Relaxed point defects in Sr2GeO4 (Pna21)

Each is one defect in a periodic cell, named by the atoms that it adds and removes. Nearby atoms may have rearranged, and its site needn't be the most stable one. Unless it was free, the lattice is the bulk crystal's, which may come from another functional.

Ni in place of one Ge atom (Ge15NiO64Sr32, charge -2, atomic moments summing to 1.9 μB), loosely relaxed in r2SCAN:
112
Lattice="0 5.8771 -9.9356 0 -5.8771 -9.9356 -14.3065 0 0" pbc="T T T"
O -11.393 0.801 -18.488
O -6.621 0.053 -17.692
O -0.064 -0.252 -17.191
Sr -8.935 1.197 -17.169
O -3.579 0 -16.298
Sr -12.505 1.219 -16.238
Sr -5.433 1.774 -16.227
O -9.848 -0.357 -15.511
Ge -3.732 -1.247 -15.053
Ge -10.891 -1.722 -15.01
Sr -0.561 -1.276 -14.855
O -0.643 1.312 -14.863
O -7.727 1.681 -14.881
O -5.34 -1.901 -14.764
Sr -7.787 -1.721 -14.743
O -12.437 -0.912 -14.687
O -12.398 2.193 -13.859
O -5.15 1.033 -13.78
Sr -10.066 1.485 -13.714
O -10.037 -2.329 -13.557
O -2.869 -0.779 -13.543
Sr -2.886 1.77 -13.482
Ge -6.833 1.366 -13.38
Ge -14.015 1.685 -13.386
O -0.478 -2.753 -12.72
O -7.506 -0.121 -12.651
O -0.505 3.11 -12.664
O -7.13 -3.041 -12.549
O -14.172 0.308 -12.297
Sr -12.436 -1.595 -12.169
Sr -5.283 -1.341 -12.234
O -7.056 2.68 -12.23
Sr -12.471 4.345 -12.189
Sr -5.317 4.496 -12.2
O -10.641 0.112 -11.517
O -3.521 -2.987 -11.325
Sr -8.936 -1.777 -11.338
Sr -1.716 -1.176 -11.256
O -3.547 2.9 -11.281
Sr -8.873 4.157 -11.259
Sr -1.751 4.728 -11.225
O -11.454 2.734 -10.651
O -4.24 0.189 -10.607
O -11.432 -3.066 -10.491
Ge -10.523 1.273 -10.187
Ge -3.354 -4.225 -10.066
Ge -10.532 -4.539 -10.043
Sr -6.554 -4.372 -10.017
O -6.479 -1.776 -9.993
O -13.758 -1.242 -9.954
Sr -6.545 1.533 -10.016
Ge -3.368 1.651 -10.041
Sr -13.641 -4.516 -9.907
Sr -13.652 1.318 -9.926
O -13.682 4.667 -9.874
O -8.929 1.919 -9.783
O -6.455 4.014 -9.784
O -1.731 -4.809 -9.697
O -8.901 -3.955 -9.734
O -1.743 1.039 -9.741
O -9.051 -0.942 -8.938
O -1.955 -1.976 -8.773
O -1.962 3.924 -8.807
O -9.071 4.863 -8.795
O -11.419 0.793 -8.707
O -4.28 -3.789 -8.602
Sr -11.387 4.138 -8.556
Ge -7.408 -1.401 -8.522
Sr -4.244 -1.249 -8.519
O -4.243 2.067 -8.532
Sr -4.26 4.648 -8.505
Ge -0.271 -1.592 -8.42
Ge -0.294 4.295 -8.391
Ge -7.424 4.44 -8.347
Sr -11.177 -1.694 -8.144
O -6.662 0.078 -7.834
O -13.82 -3.043 -7.691
O -13.86 2.806 -7.735
O -7.236 -2.741 -7.4
O -0.068 -0.247 -7.303
Sr -9.058 1.298 -7.291
Sr -1.831 -4.251 -7.209
Sr -1.826 1.614 -7.218
O -7.304 3.15 -7.143
O -10.817 2.961 -6.39
O -3.598 -0.025 -6.335
Sr -12.545 1.132 -6.302
Sr -5.483 1.644 -6.287
O -10.474 -3.164 -6.172
O -10.34 -0.273 -6.035
O -3.074 -2.772 -5.686
O -2.785 3.207 -5.64
Sr -8.166 -1.674 -5.242
Ge -3.88 -1.277 -5.105
Ni -11.235 -1.746 -5.044
Sr -0.625 -1.26 -4.961
O -7.87 1.172 -4.872
O -0.709 1.253 -4.9
O -5.548 -1.784 -4.825
O -12.688 -0.674 -4.535
O -12.41 2.138 -3.878
O -5.19 1.008 -3.837
Sr -10.292 0.873 -3.746
O -2.943 -0.892 -3.617
Sr -2.901 1.721 -3.578
O -9.944 -1.867 -3.518
Ge -14.034 1.626 -3.452
Ge -6.875 1.269 -3.388
O -7.35 0.062 -2.175
O -14.283 0.365 -2.245
O -10.749 0.092 -1.342
O -4.176 0.16 -0.696

Ni in place of one Ge atom (Ge15NiO64Sr32, atomic moments summing to 1.9 μB), loosely relaxed in r2SCAN:
112
Lattice="0 5.8771 -9.9356 0 -5.8771 -9.9356 -14.3065 0 0" pbc="T T T"
O -11.388 0.816 -18.474
O -6.669 0.103 -17.662
O -0.087 -0.253 -17.212
Sr -8.944 1.253 -17.154
O -3.597 -0.004 -16.29
Sr -12.561 1.162 -16.258
Sr -5.427 1.77 -16.224
O -9.92 -0.316 -15.531
Ge -10.903 -1.721 -15.003
Ge -3.757 -1.255 -15.047
Sr -0.599 -1.277 -14.877
O -0.597 1.314 -14.88
Sr -7.795 -1.749 -14.807
O -7.801 1.723 -14.843
O -5.357 -1.922 -14.725
O -12.474 -0.966 -14.69
O -12.331 2.223 -13.932
O -5.186 0.991 -13.8
O -2.864 -0.789 -13.554
Sr -10.064 1.306 -13.585
O -10.041 -2.263 -13.527
Sr -2.904 1.745 -13.503
Ge -6.86 1.327 -13.378
Ge -13.963 1.706 -13.418
O -0.439 -2.741 -12.702
O -7.571 -0.171 -12.712
O -0.432 3.142 -12.7
O -7.097 -3.187 -12.379
O -14.097 0.353 -12.298
Sr -12.437 -1.596 -12.165
Sr -5.307 -1.344 -12.212
O -7.088 2.638 -12.222
Sr -5.333 4.497 -12.198
Sr -12.471 4.337 -12.137
O -10.65 0.078 -11.412
O -3.523 -2.961 -11.331
Sr -8.907 -1.788 -11.29
Sr -1.713 -1.155 -11.262
O -3.54 2.905 -11.318
Sr -8.889 4.121 -11.219
Sr -1.75 4.723 -11.25
O -4.245 0.204 -10.62
O -11.399 2.739 -10.645
O -11.413 -3.101 -10.517
Ge -3.359 -4.21 -10.084
Ge -10.507 1.275 -10.116
Ge -3.361 1.664 -10.068
Ge -10.515 -4.571 -10.034
Sr -6.517 -4.307 -9.983
Sr -13.653 -4.538 -9.914
O -6.512 -1.743 -9.929
O -13.696 -1.212 -9.911
Sr -13.653 1.343 -9.943
Sr -6.518 1.596 -9.943
O -6.504 4.14 -9.853
O -13.667 4.646 -9.878
O -1.739 1.046 -9.756
O -1.745 -4.827 -9.732
O -8.885 -3.983 -9.728
O -8.911 1.911 -9.722
O -9.1 -0.957 -8.864
O -1.949 -1.97 -8.81
O -1.965 3.912 -8.832
O -9.102 4.896 -8.797
O -4.274 -3.777 -8.603
O -11.416 0.834 -8.63
O -4.255 2.101 -8.572
Ge -7.441 -1.372 -8.451
Sr -4.241 -1.229 -8.531
Sr -11.386 4.128 -8.512
Sr -4.249 4.675 -8.523
Sr -11.33 -1.69 -8.353
Ge -0.279 -1.59 -8.415
Ge -0.303 4.287 -8.406
Ge -7.442 4.5 -8.374
O -6.698 0.108 -7.77
O -13.82 -3.054 -7.719
O -13.861 2.813 -7.724
O -7.259 -2.697 -7.308
O -0.065 -0.274 -7.261
Sr -9.022 1.286 -7.264
Sr -1.841 -4.253 -7.231
Sr -1.832 1.614 -7.231
O -7.273 3.161 -7.239
O -3.601 -0.018 -6.348
Sr -12.587 1.185 -6.3
Sr -5.44 1.711 -6.311
O -10.771 2.923 -6.342
O -10.633 -3.024 -6.233
O -10.351 -0.392 -5.883
O -2.966 -2.729 -5.67
O -2.828 3.189 -5.653
Ni -11.15 -1.795 -5.058
Ge -3.836 -1.263 -5.106
Sr -7.927 -1.637 -5.03
Sr -0.664 -1.28 -4.946
O -0.662 1.252 -4.905
O -7.875 1.434 -4.946
O -5.466 -1.861 -4.799
O -12.539 -0.823 -4.617
O -5.212 0.956 -3.884
O -12.374 2.039 -3.871
O -10.038 -1.957 -3.56
O -2.909 -0.846 -3.622
Sr -10.188 0.999 -3.642
Sr -2.937 1.729 -3.581
Ge -6.89 1.26 -3.454
Ge -14.029 1.642 -3.437
O -7.559 -0.168 -2.638
O -14.236 0.322 -2.289
O -10.724 0.068 -1.347
O -4.231 0.204 -0.717

Ni in place of one Ge atom (Ge15NiO64Sr32, charge +2), loosely relaxed in r2SCAN:
112
Lattice="0 5.8771 -9.9356 0 -5.8771 -9.9356 -14.3065 0 0" pbc="T T T"
O -6.711 0.131 -17.666
O -0.13 -0.182 -17.201
Sr -8.983 1.342 -17.174
O -3.598 -0.002 -16.295
Sr -12.545 1.182 -16.277
Sr -5.436 1.727 -16.243
O -10.087 -0.183 -15.617
Ge -3.76 -1.255 -15.053
Ge -10.946 -1.642 -15.036
Sr -0.608 -1.504 -14.985
Sr -7.763 -1.626 -14.938
O -7.766 1.667 -14.875
O -0.484 1.242 -14.788
O -5.36 -1.907 -14.691
O -12.556 -0.994 -14.689
O -5.182 0.909 -13.794
O -12.394 2.06 -13.709
O -2.78 -0.811 -13.608
O -10.05 -2.043 -13.534
Sr -9.94 1.098 -13.473
Sr -2.956 1.717 -13.489
O -10.137 3.635 -13.527
Ge -6.837 1.324 -13.386
Ni -13.973 1.612 -13.346
O -0.446 3.013 -12.761
O -0.408 -2.792 -12.654
O -7.631 -0.132 -12.705
O -7.089 -3.23 -12.255
O -7.069 2.67 -12.277
Sr -12.422 -1.645 -12.194
Sr -5.354 -1.352 -12.199
O -14.169 0.369 -12.23
Sr -12.445 4.341 -12.153
O -3.579 -2.965 -11.358
Sr -1.798 -1.204 -11.266
O -10.719 0.026 -11.298
O -3.54 2.924 -11.345
Sr -8.885 4.115 -11.258
Sr -8.881 -1.76 -11.237
Sr -1.813 4.778 -11.206
O -4.207 0.193 -10.673
O -11.419 -3.156 -10.615
O -11.466 2.72 -10.6
Ge -10.523 -4.611 -10.061
Ge -3.387 -4.196 -10.102
Ge -10.54 1.28 -10.058
Ge -3.36 1.666 -10.111
Sr -13.661 -4.53 -9.966
O -13.715 -1.195 -9.966
Sr -6.532 -4.257 -9.932
O -6.547 -1.672 -9.908
Sr -6.529 1.634 -9.93
O -6.538 4.2 -9.921
O -13.708 4.643 -9.878
O -1.745 -4.772 -9.796
O -1.716 1.09 -9.827
Sr -13.642 1.382 -9.801
O -8.919 -3.965 -9.736
O -8.928 1.912 -9.746
O -1.991 -1.916 -8.827
O -9.124 -0.955 -8.797
O -1.989 3.953 -8.804
O -9.126 4.926 -8.833
O -11.443 -5.053 -8.583
O -4.262 -3.752 -8.6
O -4.248 2.068 -8.606
Sr -11.406 -1.713 -8.533
Ge -0.316 -1.553 -8.453
Sr -4.294 -1.18 -8.529
O -11.419 0.843 -8.549
Sr -11.383 4.156 -8.507
Sr -4.295 4.645 -8.506
Ge -7.454 -1.333 -8.406
Ge -0.33 4.334 -8.384
Ge -7.46 4.54 -8.428
O -13.87 -3.028 -7.772
O -6.698 0.135 -7.725
O -13.893 2.889 -7.631
O -0.051 -0.201 -7.352
Sr -1.898 -4.226 -7.325
O -7.227 -2.678 -7.295
Sr -1.87 1.614 -7.27
O -7.219 3.192 -7.319
Sr -8.984 1.332 -7.217
O -10.787 -2.913 -6.359
O -3.58 -0.044 -6.337
Sr -12.559 1.206 -6.269
Sr -5.417 1.75 -6.293
O -10.76 2.971 -6.324
O -2.905 3.153 -5.694
O -2.774 -2.721 -5.617
O -10.031 -0.227 -5.584
Ge -10.94 -1.68 -5.1
Ge -3.746 -1.295 -5.095
Sr -7.753 -1.651 -4.964
Sr -0.649 -1.221 -5.03
O -0.619 1.336 -4.945
O -7.779 1.712 -4.943
O -5.339 -1.976 -4.779
O -12.574 -1.102 -4.765
O -5.205 0.919 -3.865
O -12.334 1.957 -3.829
O -2.855 -0.826 -3.604
Sr -2.943 1.722 -3.592
Sr -10.023 1.266 -3.536
Ge -6.869 1.319 -3.458
Ge -14.01 1.604 -3.433
O -7.638 -0.16 -2.803
O -14.269 0.22 -2.369
Sr -5.333 -1.333 -2.266
O -10.697 0.03 -1.384
O -4.223 0.191 -0.692

Ni in place of one Ge atom (Ge15NiO64Sr32, charge -4), loosely relaxed in r2SCAN:
112
Lattice="0 5.8771 -9.9356 0 -5.8771 -9.9356 -14.3065 0 0" pbc="T T T"
O -6.635 0.042 -17.621
Sr -8.966 1.24 -17.157
O -0.12 -0.328 -17.117
Sr -1.801 1.603 -17.121
O -3.546 -0.069 -16.289
Sr -12.571 1.278 -16.286
Sr -5.393 1.744 -16.146
O -9.947 -0.266 -15.514
Ge -3.808 -1.34 -15.083
Ge -10.935 -1.678 -15.014
O -0.488 1.447 -14.868
O -5.459 -1.868 -14.825
O -7.745 1.637 -14.817
Sr -7.844 -1.579 -14.72
Sr -0.626 -1.15 -14.716
O -12.489 -0.884 -14.696
O -12.452 2.916 -14.458
O -12.435 -3.601 -13.778
Sr -10.331 1.724 -13.75
O -5.121 1.042 -13.731
O -10.036 -2.284 -13.592
O -2.994 -0.965 -13.544
Sr -2.646 1.628 -13.395
Ge -6.813 1.372 -13.325
Ge -13.76 1.551 -13.263
O -0.554 -2.879 -12.663
O -7.192 -3.018 -12.594
O -7.441 -0.111 -12.544
O -0.52 0.169 -12.503
O -0.398 3.007 -12.517
Sr -12.376 4.339 -12.258
Sr -12.52 -1.513 -12.189
Sr -5.287 -1.393 -12.243
O -6.975 2.684 -12.165
Sr -5.259 4.47 -12.203
O -10.629 0.136 -11.509
Sr -8.961 -1.763 -11.355
O -3.608 -3.093 -11.303
O -3.514 2.835 -11.256
Sr -1.691 4.659 -11.258
Sr -1.823 -1.285 -11.214
Sr -8.791 4.179 -11.198
O -11.34 2.814 -10.666
O -4.197 0.106 -10.595
O -11.417 -3.011 -10.538
Ge -10.501 1.308 -10.19
Ge -10.534 -4.489 -10.057
Sr -13.732 1.413 -10.116
Sr -13.634 -4.528 -10.011
Ge -3.361 -4.303 -10.034
O -6.469 -1.796 -9.965
O -13.78 -1.164 -9.973
Sr -6.53 1.474 -10.014
Ge -3.356 1.586 -10.015
Sr -6.537 -4.38 -9.943
O -13.671 4.694 -9.832
O -1.711 -4.824 -9.713
O -8.898 -3.932 -9.725
O -8.895 1.895 -9.735
O -6.454 3.959 -9.686
O -1.746 0.984 -9.643
O -9.056 -0.961 -8.944
O -1.963 3.896 -8.834
O -1.978 -1.985 -8.742
O -11.458 0.842 -8.75
O -9.066 4.88 -8.728
O -11.401 -5.03 -8.576
O -4.263 -3.84 -8.559
Sr -11.393 4.18 -8.575
Ge -7.422 -1.42 -8.505
Sr -4.265 -1.288 -8.477
O -4.276 1.995 -8.532
Sr -4.245 4.556 -8.473
Ge -0.282 -1.597 -8.448
Ge -0.308 4.267 -8.373
Ge -7.429 4.419 -8.268
Sr -11.248 -1.654 -8.229
O -13.842 -3.115 -7.867
O -6.682 0.062 -7.817
O -13.877 2.742 -7.817
O -7.191 -2.771 -7.398
Sr -9.067 1.291 -7.271
O -0.044 -0.358 -7.228
Sr -1.803 1.505 -7.167
O -7.363 3.143 -7.045
Sr -12.563 1.18 -6.359
O -10.842 3.015 -6.409
O -10.42 -3.019 -6.252
O -3.613 -0.089 -6.323
Sr -5.49 1.619 -6.243
O -10.368 -0.277 -6.097
O -2.955 3.066 -5.693
O -3.053 -2.859 -5.645
Ni -11.437 -1.658 -5.362
Sr -8.251 -1.668 -5.21
Ge -3.817 -1.347 -5.082
Sr -0.269 -1.518 -4.899
O -0.679 1.204 -4.919
O -5.51 -1.79 -4.814
O -7.886 1.038 -4.815
O -12.464 -0.373 -4.474
Sr -10.361 0.827 -3.771
O -5.191 1.072 -3.803
O -2.921 -0.929 -3.584
Sr -2.862 1.666 -3.577
Ge -14.008 1.587 -3.479
O -9.78 -1.841 -3.37
Ge -6.889 1.265 -3.35
O -14.216 0.29 -2.292
O -7.24 0.096 -2.063
O -10.742 0.125 -1.33
O -4.177 0.071 -0.617

Ni in place of one Ge atom (Ge15NiO64Sr32, charge -3, atomic moments summing to 1.1 μB), loosely relaxed in r2SCAN:
112
Lattice="0 5.8771 -9.9356 0 -5.8771 -9.9356 -14.3065 0 0" pbc="T T T"
O -11.397 0.821 -18.474
O -6.607 0.065 -17.676
O -0.067 -0.272 -17.178
Sr -8.936 1.199 -17.15
Sr -1.843 1.6 -17.157
O -3.591 -0.015 -16.304
Sr -12.516 1.295 -16.25
Sr -5.442 1.79 -16.212
O -9.825 -0.349 -15.49
Ge -3.734 -1.256 -15.052
Ge -10.888 -1.704 -15.011
Sr -0.544 -1.296 -14.859
O -0.674 1.29 -14.861
O -7.728 1.691 -14.852
O -5.34 -1.904 -14.753
Sr -7.795 -1.717 -14.712
O -12.431 -0.88 -14.696
O -12.442 2.201 -13.856
O -5.15 1.028 -13.788
Sr -10.098 1.591 -13.721
O -10.046 -2.326 -13.553
O -2.868 -0.778 -13.548
Sr -2.893 1.779 -13.496
Ge -6.827 1.37 -13.359
Ge -14.042 1.658 -13.384
O -0.496 -2.787 -12.733
O -0.53 3.076 -12.653
O -7.481 -0.12 -12.619
O -7.119 -3.031 -12.525
O -14.183 0.273 -12.305
Sr -12.425 -1.602 -12.186
Sr -5.275 -1.343 -12.231
O -6.995 2.671 -12.187
Sr -12.404 4.307 -12.223
Sr -5.301 4.502 -12.22
O -10.639 0.118 -11.524
O -3.523 -3 -11.341
Sr -8.942 -1.775 -11.339
Sr -1.723 -1.188 -11.273
O -3.547 2.901 -11.283
Sr -8.814 4.18 -11.216
Sr -1.729 4.715 -11.236
O -4.236 0.187 -10.608
O -11.482 2.714 -10.628
O -11.429 -3.065 -10.504
Ge -10.521 1.27 -10.186
Ge -3.353 -4.232 -10.076
Ge -10.533 -4.53 -10.03
Sr -6.548 -4.354 -9.995
O -6.459 -1.767 -9.974
O -13.77 -1.259 -9.973
Sr -6.544 1.524 -10.004
Ge -3.364 1.65 -10.046
Sr -13.641 -4.52 -9.945
Sr -13.645 1.301 -9.93
O -13.685 4.673 -9.876
O -1.736 1.047 -9.755
O -8.934 1.931 -9.775
O -1.73 -4.815 -9.713
O -8.9 -3.952 -9.724
O -6.453 4.007 -9.744
O -9.039 -0.928 -8.955
O -1.989 -1.962 -8.819
O -1.963 3.924 -8.81
O -11.423 0.779 -8.715
O -9.066 4.867 -8.739
O -4.278 -3.799 -8.61
Sr -11.392 4.159 -8.568
Ge -7.406 -1.391 -8.511
Sr -4.256 -1.251 -8.517
O -4.237 2.061 -8.533
Sr -4.258 4.643 -8.51
Ge -0.3 -1.611 -8.448
Ge -0.292 4.288 -8.394
Ge -7.414 4.448 -8.307
Sr -11.188 -1.691 -8.14
O -13.918 -3.11 -7.766
O -6.656 0.089 -7.828
O -13.865 2.791 -7.751
O -7.237 -2.739 -7.398
O -0.098 -0.264 -7.332
Sr -9.053 1.323 -7.284
Sr -1.823 1.602 -7.221
O -7.289 3.16 -7.102
O -10.83 2.99 -6.405
O -3.595 -0.025 -6.342
Sr -12.523 1.103 -6.332
Sr -5.485 1.634 -6.262
O -10.439 -3.154 -6.167
O -10.308 -0.245 -6.069
O -3.085 -2.789 -5.718
O -2.789 3.194 -5.635
Ni -11.452 -1.722 -5.315
Sr -8.306 -1.679 -5.235
Ge -3.858 -1.287 -5.118
Sr -0.498 -1.277 -4.975
O -0.702 1.243 -4.925
O -5.525 -1.781 -4.82
O -7.868 1.184 -4.839
O -12.641 -0.532 -4.44
O -12.416 2.197 -3.891
Sr -10.355 0.772 -3.758
O -5.181 1.02 -3.819
O -2.914 -0.914 -3.633
Sr -2.871 1.697 -3.581
Ge -14.014 1.602 -3.479
O -9.864 -1.856 -3.382
Ge -6.868 1.276 -3.362
O -14.287 0.353 -2.262
O -7.3 0.088 -2.118
O -10.762 0.077 -1.296
O -4.17 0.148 -0.698

Ni in place of one Ge atom (Ge15NiO64Sr32, charge -1, atomic moments summing to 2.8 μB), relaxed in r2SCAN:
112
Lattice="0 5.8771 -9.9356 0 -5.8771 -9.9356 -14.3065 0 0" pbc="T T T"
O -11.409 0.808 -18.488
O -6.667 0.123 -17.688
O -0.08 -0.262 -17.212
Sr -8.969 1.283 -17.152
O -3.597 -0.019 -16.297
Sr -12.55 1.201 -16.216
Sr -5.433 1.774 -16.236
O -9.946 -0.268 -15.506
Ge -3.76 -1.266 -15.052
Ge -10.911 -1.696 -15.019
Sr -0.608 -1.293 -14.876
O -0.639 1.296 -14.866
O -7.769 1.749 -14.868
Sr -7.8 -1.724 -14.776
O -5.372 -1.901 -14.744
O -12.509 -1.013 -14.703
O -5.178 1.018 -13.792
O -12.358 2.023 -13.782
Sr -10.046 1.395 -13.584
O -10.044 -2.256 -13.549
O -2.887 -0.801 -13.548
Sr -2.899 1.745 -13.487
Ge -6.853 1.373 -13.388
Ge -14.016 1.627 -13.374
O -0.456 -2.788 -12.713
O -7.567 -0.112 -12.695
O -0.471 3.079 -12.669
O -7.102 -3.059 -12.459
O -14.23 0.257 -12.287
Sr -12.45 -1.608 -12.184
Sr -5.297 -1.315 -12.225
O -7.068 2.687 -12.234
Sr -12.451 4.302 -12.234
Sr -5.313 4.511 -12.192
O -10.669 0.074 -11.431
O -3.542 -2.974 -11.327
Sr -8.917 -1.758 -11.305
Sr -1.728 -1.184 -11.255
O -3.548 2.9 -11.295
Sr -8.875 4.147 -11.231
Sr -1.735 4.697 -11.239
O -11.399 2.743 -10.661
O -4.238 0.198 -10.612
O -11.427 -3.103 -10.529
Ge -3.367 -4.218 -10.075
Ge -10.512 1.275 -10.139
Ge -10.53 -4.572 -10.042
Sr -6.552 -4.345 -10.034
O -6.515 -1.744 -9.952
Sr -6.517 1.587 -9.976
Ge -3.36 1.657 -10.048
Sr -13.651 -4.566 -9.914
O -13.699 -1.247 -9.916
Sr -13.655 1.322 -9.935
O -13.682 4.624 -9.884
O -8.905 1.904 -9.771
O -6.486 4.101 -9.817
O -1.746 -4.823 -9.731
O -8.903 -3.969 -9.74
O -1.74 1.039 -9.737
O -9.103 -0.954 -8.894
O -1.967 -1.972 -8.805
O -1.969 3.907 -8.812
O -9.097 4.888 -8.791
O -11.422 0.832 -8.656
O -4.282 -3.783 -8.6
O -4.257 2.088 -8.555
Ge -7.446 -1.364 -8.479
Sr -4.26 -1.24 -8.527
Sr -11.402 4.138 -8.548
Sr -4.258 4.661 -8.52
Ge -0.29 -1.601 -8.42
Ge -0.3 4.271 -8.398
Ge -7.437 4.503 -8.358
Sr -11.331 -1.704 -8.349
O -6.693 0.116 -7.799
O -13.858 -3.07 -7.711
O -13.861 2.792 -7.725
O -7.253 -2.678 -7.326
O -0.072 -0.261 -7.3
Sr -9.019 1.331 -7.274
Sr -1.843 -4.271 -7.227
Sr -1.82 1.599 -7.217
O -7.269 3.195 -7.186
O -10.776 2.977 -6.379
O -10.663 -3.037 -6.285
O -3.599 -0.031 -6.348
Sr -12.53 1.127 -6.281
Sr -5.442 1.701 -6.294
O -10.206 -0.182 -5.852
O -3.026 -2.764 -5.68
O -2.835 3.171 -5.64
Ni -11.031 -1.69 -5.093
Sr -7.936 -1.576 -5.116
Ge -3.842 -1.273 -5.105
Sr -0.657 -1.317 -4.986
O -0.664 1.227 -4.911
O -7.796 1.374 -4.912
O -5.493 -1.81 -4.797
O -12.641 -0.946 -4.714
O -5.157 0.998 -3.839
O -12.361 1.994 -3.849
O -9.963 -1.894 -3.555
O -2.913 -0.88 -3.618
Sr -10.134 1.018 -3.633
Sr -2.882 1.716 -3.561
Ge -6.83 1.317 -3.409
Ge -14.02 1.599 -3.446
O -7.439 0.01 -2.37
O -14.251 0.293 -2.286
O -10.735 0.055 -1.341
O -4.219 0.184 -0.701

Ni in place of one Ge atom (Ge15NiO64Sr32, charge +1, atomic moments summing to 0.9 μB), loosely relaxed in r2SCAN:
112
Lattice="0 5.8771 -9.9356 0 -5.8771 -9.9356 -14.3065 0 0" pbc="T T T"
O -6.712 0.133 -17.659
O -0.114 -0.24 -17.18
Sr -8.984 1.344 -17.162
O -3.601 -0.02 -16.279
Sr -12.573 1.188 -16.249
Sr -5.429 1.739 -16.224
O -10.044 -0.203 -15.591
Ge -10.936 -1.651 -15.027
Ge -3.782 -1.281 -15.047
Sr -7.785 -1.635 -14.916
Sr -0.628 -1.36 -14.859
O -7.773 1.69 -14.861
O -0.564 1.229 -14.808
O -5.395 -1.91 -14.715
O -12.531 -0.976 -14.677
O -5.182 0.938 -13.783
O -12.403 2.114 -13.727
O -2.869 -0.851 -13.561
O -10.043 -2.089 -13.533
Sr -9.999 1.174 -13.492
Sr -2.907 1.684 -13.474
O -10.062 3.715 -13.535
Ge -6.844 1.332 -13.377
Ni -13.983 1.592 -13.368
O -0.442 -2.824 -12.656
O -7.628 -0.131 -12.704
O -0.356 3.046 -12.718
O -0.057 0.214 -12.425
O -7.087 -3.212 -12.256
O -7.06 2.67 -12.254
Sr -12.457 -1.638 -12.188
Sr -5.34 -1.346 -12.203
Sr -12.438 4.312 -12.178
Sr -5.315 4.533 -12.197
O -3.589 -2.983 -11.332
O -10.733 0.038 -11.323
O -3.525 2.905 -11.333
Sr -8.881 4.119 -11.256
Sr -8.893 -1.753 -11.245
Sr -1.802 -1.22 -11.243
Sr -1.77 4.74 -11.218
O -11.417 -3.15 -10.607
O -4.212 0.185 -10.646
O -11.433 2.724 -10.612
Ge -10.519 -4.605 -10.057
Ge -3.383 -4.218 -10.082
Ge -10.53 1.273 -10.064
Ge -3.354 1.656 -10.089
Sr -13.662 -4.546 -9.961
Sr -6.527 -4.252 -9.93
O -6.541 -1.673 -9.901
O -13.719 -1.208 -9.943
Sr -13.651 1.36 -9.902
Sr -6.52 1.622 -9.927
O -6.529 4.189 -9.9
O -13.702 4.645 -9.877
O -1.747 -4.802 -9.774
O -1.719 1.066 -9.79
O -8.912 -3.967 -9.729
O -8.915 1.897 -9.748
O -1.99 -1.948 -8.809
O -9.137 -0.961 -8.81
O -1.982 3.933 -8.806
O -9.126 4.916 -8.825
O -11.433 -5.05 -8.575
O -4.263 -3.774 -8.581
O -11.43 0.834 -8.572
O -4.255 2.072 -8.594
Sr -11.418 -1.719 -8.513
Sr -4.287 -1.202 -8.515
Sr -11.399 4.152 -8.518
Sr -4.278 4.641 -8.504
Ge -0.313 -1.579 -8.437
Ge -7.467 -1.334 -8.41
Ge -0.317 4.3 -8.384
Ge -7.46 4.539 -8.416
O -13.87 -3.061 -7.759
O -6.711 0.133 -7.72
O -13.866 2.825 -7.712
Sr -1.876 -4.255 -7.288
O -7.229 -2.677 -7.294
O -0.061 -0.251 -7.309
O -7.225 3.194 -7.302
Sr -8.986 1.339 -7.224
Sr -1.84 1.6 -7.243
O -10.786 -2.923 -6.331
O -3.584 -0.048 -6.336
Sr -12.572 1.197 -6.286
Sr -5.417 1.738 -6.286
O -10.767 2.974 -6.331
O -2.902 3.14 -5.672
O -2.819 -2.743 -5.617
O -10.011 -0.224 -5.631
Ge -10.923 -1.662 -5.094
Ge -3.747 -1.297 -5.09
Sr -7.761 -1.623 -4.966
Sr -0.615 -1.287 -4.991
O -0.618 1.275 -4.937
O -7.777 1.688 -4.93
O -5.358 -1.938 -4.777
O -12.536 -1.027 -4.769
O -5.188 0.945 -3.851
O -12.342 1.992 -3.839
O -2.851 -0.839 -3.601
Sr -10.042 1.234 -3.552
Sr -2.913 1.715 -3.572
Ge -6.854 1.327 -3.444
Ge -14.007 1.591 -3.439
O -7.602 -0.151 -2.767
O -14.235 0.227 -2.345
O -10.692 0.039 -1.38
O -4.229 0.177 -0.678
